Relaxed structures: Nb3Mn5Co3Zn

In Nb3Mn5Co3Zn, every Nb atom was replaced by Ti, V or Ta. Each began in the structure of Nb3Mn5Co3Zn, and the atoms and the lattice relaxed within its symmetry.

V3Mn5Co3Zn (P3m1), held on the lattice of Nb3Mn5Co3Zn, spin-polarized, relaxed in PBEsol (doubtful):
{"group": "P3m1", "cell": {"a": 4.699, "c": 7.677}, "sites": [["Co", "3d", 0.008, 0.504, 0.1902], ["Mn", "1c", "2/3", "1/3", 0.4297], ["Mn", "1c", "2/3", "1/3", 0.9363], ["Mn", "3d", 0.3169, 0.1584, 0.6845], ["V", "1a", 0, 0, 0.0024], ["V", "1a", 0, 0, 0.3635], ["V", "1b", "1/3", "2/3", 0.5091], ["Zn", "1b", "1/3", "2/3", 0.8765]]}
